Relaxed structures: Fmmm Rb2P3(111) on F-43m InP(100)

2 cells of Rb2P3(111) on 6 of InP(100), with [10-1] along [01-1]; the film is strained by +2.4% and −3.2% in the plane and +0.4% along its normal. The learned potential PET-MAD placed the film on the substrate, for up to three pairs of terminations. DFT then relaxed up to 6 Å on each side of the interface, with the rest of the substrate held and the rest of the film rigid, and the same atoms of each slab alone.

The interface (48 In, 96 P and 32 Rb atoms), relaxed in r2SCAN+rVV10:
176
Lattice="0 8.3241 0 -12.4861 -4.162 0 0 0 60.48" pbc="T T F"
In -8.325 0.005 7.585
In -0.001 0.005 7.585
In -4.163 4.167 7.585
P -8.323 -2.378 7.79
P -4.161 1.784 7.79
P -8.323 2.387 7.792
P 0.001 2.387 7.792
P 0.001 5.946 7.79
P -4.161 6.549 7.792
In -10.404 -2.082 9.345
In -6.246 -2.082 9.346
In -10.409 2.08 9.346
In -6.242 2.08 9.345
In -2.084 2.08 9.346
In -2.08 6.242 9.345
P -10.398 -0.002 10.834
P -6.25 -0.001 10.833
P -2.074 -0.002 10.834
P -10.412 4.161 10.833
P -6.236 4.16 10.834
P -2.088 4.161 10.833
In -8.324 0 12.297
In -4.162 0 12.297
In 0 0 12.297
In -8.324 4.162 12.297
In -4.162 4.162 12.297
In 0 4.162 12.297
P -8.324 -2.081 13.769
P -8.324 2.081 13.769
P -4.162 2.081 13.769
P 0 2.081 13.769
P -4.162 6.243 13.769
P 0 6.243 13.769
In -10.405 -2.081 15.24
In -6.243 -2.081 15.24
In -10.405 2.081 15.24
In -6.243 2.081 15.24
In -2.081 2.081 15.24
In -2.081 6.243 15.24
P -10.405 0 16.712
P -6.243 0 16.712
P -2.081 0 16.712
P -10.405 4.162 16.712
P -6.243 4.162 16.712
P -2.081 4.162 16.712
In -8.324 0 18.183
In -4.162 0 18.183
In 0 0 18.183
In -8.324 4.162 18.183
In -4.162 4.162 18.183
In 0 4.162 18.183
P -8.324 -2.081 19.655
P -8.324 2.081 19.655
P -4.162 2.081 19.655
P 0 2.081 19.655
P -4.162 6.243 19.655
P 0 6.243 19.655
In -10.405 -2.081 21.126
In -6.243 -2.081 21.126
In -10.405 2.081 21.126
In -6.243 2.081 21.126
In -2.081 2.081 21.126
In -2.081 6.243 21.126
P -10.405 0 22.598
P -6.243 0 22.598
P -2.081 0 22.598
P -10.405 4.162 22.598
P -6.243 4.162 22.598
P -2.081 4.162 22.598
In -8.324 0 24.069
In -4.162 0 24.069
In 0 0 24.069
In -8.324 4.162 24.069
In -4.162 4.162 24.069
In 0 4.162 24.069
P -8.277 -2.089 25.549
P -12.469 2.06 25.549
P -8.25 2.086 25.532
P -4.252 2.082 25.545
P -4.237 6.243 25.533
P -12.476 -2.06 25.553
In -10.335 -2.13 27.026
In -10.296 2.126 26.994
In -2.165 2.067 26.957
In -2.157 6.283 26.952
In -6.25 6.218 27.132
In -6.267 2.089 27.164
In -12.474 0.041 28.209
P -1.722 0.015 28.418
P -10.752 4.124 28.497
P -2.358 4.176 28.536
P -10.114 0.015 28.568
P -6.383 -0.027 28.681
P -6.138 4.165 28.744
In -3.98 -0.041 29.297
In -8.528 4.407 29.493
Rb -0.122 8.161 31.336
P -9.663 -2.219 31.422
Rb -6.564 1.83 31.488
Rb -6.209 6.08 31.53
Rb -0.298 3.905 31.688
P -3.772 -0.17 31.96
P -9.092 4.159 32.304
P -9.051 -0.414 32.406
P -2.834 1.714 32.408
P -2.782 6.264 32.354
P -7.688 4.106 33.956
P -7.737 -0.487 34.096
P -1.533 1.656 34.123
P -1.54 6.258 34.121
Rb -10.39 1.888 34.695
Rb -4.163 3.969 34.693
P -0.74 -0.206 34.824
P -7.097 -2.363 34.888
Rb -10.518 -2.311 34.871
Rb -4.283 -0.234 35.076
Rb -7.648 -0.039 37.537
Rb -1.404 2.042 37.537
P -11.124 -0.021 37.559
P -4.881 2.06 37.559
Rb -7.829 4.123 37.714
Rb -1.586 6.204 37.714
P -10.427 -1.86 38.417
P -4.184 0.221 38.417
P -10.475 1.863 38.353
P -4.232 3.944 38.353
P -9.119 1.883 40.026
P -2.876 3.964 40.026
P -9.08 -1.838 40.099
P -2.837 0.243 40.099
Rb -11.728 4.22 40.735
Rb -5.485 6.301 40.735
P -8.435 0.044 40.896
Rb -11.906 0.062 40.91
Rb -5.663 2.143 40.91
P -2.192 2.125 40.896
Rb -9.048 2.291 43.535
Rb -2.804 4.372 43.535
P -6.281 4.39 43.557
P -0.038 6.471 43.557
Rb -9.229 -1.871 43.712
Rb -2.986 0.21 43.712
P -11.827 0.469 44.416
P -5.584 2.55 44.416
P -11.875 4.193 44.351
P -5.632 6.274 44.351
P -10.519 4.212 46.024
P -4.276 6.293 46.024
P -10.48 0.492 46.097
P -4.237 2.572 46.097
Rb -6.885 0.307 46.733
Rb -0.642 2.388 46.733
P -9.835 2.373 46.894
Rb -7.063 4.473 46.908
P -3.592 4.454 46.894
Rb -0.82 6.554 46.908
Rb -10.489 4.603 49.516
Rb -4.246 6.684 49.516
P -7.708 -1.634 49.553
P -1.465 0.447 49.553
Rb -10.625 0.401 49.686
Rb -4.382 2.482 49.686
P -7.022 0.227 50.398
P -0.779 2.308 50.398
P -7.008 4.82 50.373
P -0.765 6.901 50.373
P -11.879 2.732 52.042
P -5.636 4.813 52.042
P -11.945 -1.88 52.113
P -5.702 0.201 52.113
Rb -8.259 2.585 52.616
Rb -2.016 4.666 52.616
P -11.238 -3.742 52.905
Rb -8.443 -1.685 52.895
P -4.995 -1.661 52.905
Rb -2.2 0.396 52.895

The strained slab of Fmmm Rb2P3(111) alone (48 P and 32 Rb atoms), relaxed in r2SCAN+rVV10:
80
Lattice="0 8.3241 0 -12.4861 -4.162 0 0 0 34.56" pbc="T T F"
P -9.734 -2.295 6.569
P -3.496 -0.214 6.572
Rb -6.322 6.072 6.636
Rb -0.08 8.154 6.635
Rb -6.5 1.783 6.887
Rb -0.254 3.865 6.891
P -9.061 4.161 7.405
P -2.815 6.242 7.403
P -9.129 -0.435 7.465
P -2.881 1.647 7.46
P -7.731 4.142 9.116
P -1.49 6.224 9.118
P -7.777 -0.441 9.15
P -1.539 1.64 9.153
Rb -10.386 1.9 9.821
Rb -4.144 3.981 9.821
P -7.029 -2.31 9.939
P -0.783 -0.228 9.936
Rb -10.498 -2.319 9.979
Rb -4.256 -0.238 9.978
P -11.16 -0.072 12.615
Rb -7.683 -0.089 12.594
P -4.917 2.009 12.615
Rb -1.44 1.992 12.594
Rb -7.865 4.073 12.77
Rb -1.621 6.153 12.77
P -10.511 1.813 13.41
P -4.268 3.894 13.41
P -10.462 -1.911 13.474
P -4.219 0.17 13.474
P -9.155 1.832 15.083
P -2.912 3.913 15.083
P -9.116 -1.889 15.155
P -2.873 0.192 15.155
Rb -11.764 4.169 15.792
Rb -5.521 6.25 15.792
Rb -11.942 0.011 15.967
P -8.471 -0.007 15.952
Rb -5.699 2.092 15.967
P -2.228 2.074 15.952
Rb -9.083 2.24 18.592
P -6.317 4.339 18.613
Rb -2.84 4.322 18.592
P -0.074 6.42 18.613
Rb -9.265 -1.922 18.768
Rb -3.022 0.159 18.768
P -11.911 4.143 19.408
P -5.668 6.223 19.408
P -11.862 0.419 19.472
P -5.619 2.5 19.472
P -10.555 4.162 21.081
P -4.312 6.243 21.081
P -10.516 0.441 21.153
P -4.273 2.522 21.153
Rb -6.921 0.256 21.79
Rb -0.678 2.337 21.79
P -9.871 2.323 21.95
Rb -7.099 4.422 21.965
P -3.628 4.404 21.95
Rb -0.856 6.503 21.965
P -7.744 -1.684 24.609
P -1.501 0.397 24.609
Rb -10.524 4.552 24.572
Rb -4.281 6.633 24.572
Rb -10.661 0.35 24.743
Rb -4.418 2.431 24.743
P -7.044 4.769 25.43
P -0.801 6.85 25.43
P -7.058 0.176 25.454
P -0.814 2.257 25.454
P -11.915 2.682 27.098
P -5.672 4.763 27.098
P -11.981 -1.931 27.17
P -5.738 0.15 27.17
Rb -8.295 2.534 27.672
Rb -2.052 4.615 27.672
Rb -8.479 -1.736 27.951
Rb -2.236 0.345 27.951
P -11.274 4.531 27.962
P -5.031 6.612 27.962

The interface (48 In, 96 P and 32 Rb atoms), relaxed in r2SCAN+rVV10:
176
Lattice="0 8.3241 0 -12.4861 -4.162 0 0 0 61.44" pbc="T T F"
P -8.32 -2.136 6.975
P -12.482 2.026 6.975
P -4.158 2.026 6.975
In -9.93 -2.075 8.797
In -6.722 -2.071 8.808
In -10.884 2.091 8.808
In -5.768 2.087 8.797
In -2.56 2.091 8.808
In -1.606 6.25 8.797
P -10.405 0.005 10.206
P -6.248 0.008 10.209
P -2.081 0.005 10.206
P -10.41 4.17 10.209
P -6.243 4.167 10.206
P -2.086 4.17 10.209
In -8.328 0.025 11.704
In -4.164 -0.025 11.7
In -0.003 0.025 11.704
In -8.326 4.137 11.7
In -0.002 4.137 11.7
In -4.165 4.187 11.704
P -8.324 -2.081 13.169
P -8.324 2.081 13.169
P -4.162 2.081 13.169
P 0 2.081 13.169
P -4.162 6.243 13.169
P 0 6.243 13.169
In -10.405 -2.081 14.64
In -6.243 -2.081 14.64
In -10.405 2.081 14.64
In -6.243 2.081 14.64
In -2.081 2.081 14.64
In -2.081 6.243 14.64
P -10.405 0 16.112
P -6.243 0 16.112
P -2.081 0 16.112
P -10.405 4.162 16.112
P -6.243 4.162 16.112
P -2.081 4.162 16.112
In -8.324 0 17.583
In -4.162 0 17.583
In 0 0 17.583
In -8.324 4.162 17.583
In -4.162 4.162 17.583
In 0 4.162 17.583
P -8.324 -2.081 19.055
P -8.324 2.081 19.055
P -4.162 2.081 19.055
P 0 2.081 19.055
P -4.162 6.243 19.055
P 0 6.243 19.055
In -10.405 -2.081 20.526
In -6.243 -2.081 20.526
In -10.405 2.081 20.526
In -6.243 2.081 20.526
In -2.081 2.081 20.526
In -2.081 6.243 20.526
P -10.405 0 21.997
P -6.243 0 21.997
P -2.081 0 21.997
P -10.405 4.162 21.997
P -6.243 4.162 21.997
P -2.081 4.162 21.997
In -8.324 0 23.469
In -4.162 0 23.469
In 0 0 23.469
In -8.324 4.162 23.469
In -4.162 4.162 23.469
In 0 4.162 23.469
P -8.324 -2.081 24.941
P -8.324 2.081 24.941
P -4.162 2.081 24.941
P 0 2.081 24.941
P -4.162 6.243 24.941
P 0 6.243 24.941
In -10.397 -2.11 26.34
In -10.427 2.126 26.366
In -6.232 2.068 26.434
In -6.241 6.194 26.448
In -2.085 2.072 26.46
In -2.078 6.282 26.463
P -10.406 -0.008 27.718
P -6.148 -0.037 27.921
P -10.434 4.193 27.865
P -2.164 4.19 27.926
P -2.095 0.007 28.03
P -6.175 4.128 27.984
In -12.467 -0.331 29.138
In -8.323 0.376 29.093
In -8.338 3.627 29.173
In -12.445 -3.597 29.346
In -4.191 0.217 29.653
In -4.14 3.861 29.67
P -9.161 1.948 30.765
P -11.986 -1.833 31.018
P -3.812 6.193 30.986
P -5.208 5.924 32.718
Rb -2.237 1.244 32.839
Rb -1.248 5.14 32.787
Rb -8.642 -0.578 33.027
P -11.58 3.621 33.249
Rb -8.071 3.76 33.267
P -4.58 3.979 33.584
P -4.883 -0.611 33.925
P -10.987 -2.825 34.095
P -10.83 1.817 34.107
P -3.274 3.946 35.325
P -3.321 -0.71 35.446
P -9.572 -2.797 35.716
P -9.45 1.793 35.759
Rb -5.956 1.677 36.203
Rb -12.201 -0.484 36.303
P -2.765 5.758 36.294
Rb -6.163 5.805 36.418
Rb -12.331 3.638 36.551
P -8.832 3.695 36.589
Rb -9.471 -2.376 39.082
P -6.705 -0.278 39.104
Rb -3.228 -0.295 39.082
P -0.462 1.803 39.104
Rb -9.652 1.785 39.259
Rb -3.409 3.866 39.259
P -12.299 -0.474 39.898
P -6.056 1.607 39.898
P -12.25 4.126 39.963
P -6.007 6.207 39.963
P -10.943 -0.455 41.571
P -4.7 1.626 41.571
P -10.904 4.148 41.644
P -4.661 6.229 41.644
Rb -7.309 3.963 42.28
Rb -1.065 6.044 42.28
P -10.259 -2.294 42.441
P -4.016 -0.213 42.441
Rb -7.487 -0.195 42.456
Rb -1.244 1.886 42.456
Rb -10.871 -0.047 45.081
Rb -4.628 2.034 45.081
P -8.105 2.052 45.102
P -1.862 4.133 45.102
Rb -11.053 4.115 45.257
Rb -4.809 6.196 45.257
P -7.456 3.936 45.896
P -1.213 6.018 45.896
P -7.407 0.213 45.961
P -1.164 2.294 45.961
P -12.304 -1.846 47.642
P -6.061 0.235 47.642
P -12.343 1.875 47.569
P -6.1 3.956 47.569
Rb -8.709 -2.031 48.278
Rb -2.466 0.05 48.278
P -11.659 0.036 48.439
P -5.416 2.117 48.439
Rb -8.887 2.135 48.454
Rb -2.644 4.216 48.454
Rb -12.312 2.265 51.061
Rb -6.069 4.346 51.061
P -9.531 4.353 51.098
P -3.288 6.434 51.098
Rb -12.449 -1.937 51.231
Rb -6.206 0.144 51.231
P -8.845 -2.111 51.943
P -2.602 -0.03 51.943
P -8.832 2.482 51.918
P -2.589 4.563 51.918
P -7.46 2.476 53.587
P -1.216 4.557 53.587
P -7.526 -2.137 53.659
P -1.283 -0.056 53.659
Rb -10.083 0.247 54.161
Rb -3.84 2.328 54.161
Rb -10.267 4.301 54.44
Rb -4.024 6.382 54.44
P -6.819 4.325 54.451
P -0.576 6.406 54.451
